Relaxed structures: Ti2HgN2

In Ti2HgN2 at 10 GPa, every Hg atom was replaced by Zn, Ag or Cd. Each began in the structure of Ti2HgN2, and the atoms and the lattice relaxed at 10 GPa within its symmetry.

Ti2ZnN2 (P4mm), at 10 GPa, relaxed in PBEsol (VASP):
{"group": "P4mm", "cell": {"a": 3.843, "c": 4.502}, "sites": [["N", "1a", 0, 0, 0.9509], ["N", "1b", 0.5, 0.5, 0.7447], ["Ti", "2c", 0, 0.5, 0.8714], ["Zn", "1b", 0.5, 0.5, 0.3235]]}

Ti2AgN2 (P4mm), at 10 GPa, relaxed in PBEsol (VASP):
{"group": "P4mm", "cell": {"a": 3.875, "c": 4.546}, "sites": [["Ag", "1b", 0.5, 0.5, 0.3203], ["N", "1a", 0, 0, 0.9404], ["N", "1b", 0.5, 0.5, 0.7739], ["Ti", "2c", 0, 0.5, 0.8637]]}

Ti2CdN2 (P4mm), at 10 GPa, relaxed in PBEsol (VASP):
{"group": "P4mm", "cell": {"a": 3.837, "c": 4.922}, "sites": [["Cd", "1b", 0.5, 0.5, 0.3222], ["N", "1a", 0, 0, 0.9447], ["N", "1b", 0.5, 0.5, 0.7552], ["Ti", "2c", 0, 0.5, 0.8699]]}
